Relaxed structures: P-3m1 SrZn2P2(0001) on Fm-3m Cs2TeCl6(111)

3 cells of SrZn2P2(0001) on 1 of Cs2TeCl6(111), with [01-10] along [10-1]; the film is strained by +4.2% and +4.2% in the plane and −2.3% along its normal. The learned potential PET-MAD placed the film on the substrate, for up to three pairs of terminations. DFT then relaxed up to 6 Å on each side of the interface, with the rest of the substrate held and the rest of the film rigid, and the same atoms of each slab alone.

The interface (24 Cl, 8 Cs, 24 P, 12 Sr, 4 Te and 24 Zn atoms), relaxed in r2SCAN+rVV10:
96
Lattice="7.3418 0 0 -3.6709 6.3582 0 0 0 64" pbc="T T F"
Cl 1.823 1.06 7.401
Cl 5.518 1.053 7.405
Cl 3.67 4.254 7.395
Cs 0.005 4.24 7.474
Te 0.003 0.001 8.837
Cl 0.001 2.074 10.346
Cl -1.871 5.323 10.346
Cl 1.874 5.322 10.346
Cs 3.676 2.125 10.415
Cs 0 0 13.4
Cl 3.671 0.037 13.426
Cl 1.868 3.161 13.426
Cl 5.474 3.161 13.426
Te 3.671 2.119 14.898
Cl 1.868 1.078 16.371
Cl 5.474 1.078 16.371
Cs 0 4.239 16.397
Cl 3.671 4.202 16.371
Cs 3.671 2.119 19.394
Cl 0 2.157 19.421
Cl -1.803 5.28 19.421
Cl 1.803 5.28 19.421
Te 0 4.239 20.893
Cs 0 0 22.391
Cl -1.803 3.198 22.365
Cl 1.803 3.198 22.365
Cl 0 6.321 22.365
Cl 1.8 0.969 25.39
Cl 5.609 1.065 25.397
Cs 0.008 4.234 25.374
Cl 3.618 4.308 25.386
Te -3.658 6.351 26.945
Cs 3.68 2.118 28.038
Cl 0.122 2.103 28.385
Cl -1.861 5.197 28.361
Cl 1.793 5.39 28.404
Zn 1.252 2.033 31.241
Zn -2.357 4.209 31.239
Zn 1.335 6.248 31.213
P 3.748 2.045 31.562
P 0.075 4.164 31.614
P -3.593 6.284 31.688
Sr -1.153 2.042 33.605
Sr 2.525 4.161 33.603
Sr -1.141 6.287 33.604
P 1.301 2.044 35.504
P -2.37 4.163 35.504
P 1.301 6.282 35.505
Zn 3.748 2.044 36.147
Zn 0.077 4.164 36.147
Zn -3.594 6.283 36.147
Zn 1.304 2.042 37.98
Zn -2.367 4.161 37.98
Zn 1.304 6.281 37.98
P 3.75 2.043 38.615
P 0.08 4.162 38.615
P -3.591 6.282 38.615
Sr -1.144 2.044 40.522
Sr 2.526 4.163 40.522
Sr -1.144 6.282 40.522
P 1.303 2.045 42.431
P -2.368 4.165 42.431
P 1.303 6.284 42.431
Zn 3.748 2.044 43.064
Zn 0.077 4.164 43.064
Zn -3.594 6.283 43.064
Zn 1.304 2.042 44.898
Zn -2.367 4.161 44.898
Zn 1.304 6.281 44.898
P 3.75 2.043 45.533
P 0.08 4.162 45.533
P -3.591 6.282 45.533
Sr -1.144 2.044 47.44
Sr 2.526 4.163 47.44
Sr -1.144 6.282 47.44
P 1.303 2.045 49.349
P -2.368 4.165 49.349
P 1.303 6.284 49.349
Zn 3.748 2.044 49.982
Zn 0.077 4.164 49.982
Zn -3.594 6.283 49.982
Zn 1.304 2.042 51.816
Zn -2.367 4.161 51.816
Zn 1.304 6.281 51.816
P 3.75 2.042 52.453
P 0.079 4.162 52.453
P -3.591 6.281 52.453
Sr -1.147 2.044 54.34
Sr 2.524 4.163 54.34
Sr -1.147 6.282 54.34
P 1.299 2.041 56.348
P -2.372 4.161 56.348
P 1.299 6.28 56.348
Zn 3.745 2.042 56.664
Zn 0.074 4.162 56.664
Zn -3.597 6.281 56.664

The strained slab of P-3m1 SrZn2P2(0001) alone (24 P, 12 Sr and 24 Zn atoms), relaxed in r2SCAN+rVV10:
60
Lattice="7.3418 0 0 -3.6709 6.3582 0 0 0 38.4" pbc="T T F"
Zn 1.305 2.04 6.518
Zn -2.366 4.159 6.518
Zn 1.305 6.278 6.518
P 3.751 2.038 6.834
P 0.08 4.158 6.834
P -3.591 6.277 6.834
Sr -1.143 2.037 8.839
Sr 2.527 4.157 8.839
Sr -1.143 6.276 8.839
P 1.306 2.037 10.727
P -2.365 4.157 10.727
P 1.306 6.276 10.727
Zn 3.752 2.037 11.364
Zn 0.081 4.157 11.364
Zn -3.59 6.276 11.364
Zn 1.308 2.035 13.198
Zn -2.363 4.155 13.198
Zn 1.308 6.274 13.198
P 3.755 2.036 13.833
P 0.084 4.155 13.833
P -3.587 6.275 13.833
Sr -1.14 2.037 15.74
Sr 2.531 4.156 15.74
Sr -1.14 6.276 15.74
P 1.307 2.039 17.649
P -2.364 4.158 17.649
P 1.307 6.277 17.649
Zn 3.752 2.037 18.282
Zn 0.081 4.157 18.282
Zn -3.59 6.276 18.282
Zn 1.308 2.035 20.116
Zn -2.363 4.155 20.116
Zn 1.308 6.274 20.116
P 3.755 2.036 20.751
P 0.084 4.155 20.751
P -3.587 6.275 20.751
Sr -1.14 2.037 22.658
Sr 2.531 4.156 22.658
Sr -1.14 6.276 22.658
P 1.307 2.039 24.567
P -2.364 4.158 24.567
P 1.307 6.277 24.567
Zn 3.752 2.037 25.2
Zn 0.081 4.157 25.2
Zn -3.59 6.276 25.2
Zn 1.308 2.035 27.034
Zn -2.363 4.155 27.034
Zn 1.308 6.274 27.034
P 3.755 2.035 27.672
P 0.084 4.155 27.672
P -3.587 6.274 27.672
Sr -1.142 2.037 29.558
Sr 2.529 4.156 29.558
Sr -1.142 6.276 29.558
P 1.303 2.034 31.566
P -2.368 4.154 31.566
P 1.303 6.273 31.566
Zn 3.75 2.035 31.882
Zn 0.079 4.155 31.882
Zn -3.592 6.274 31.882
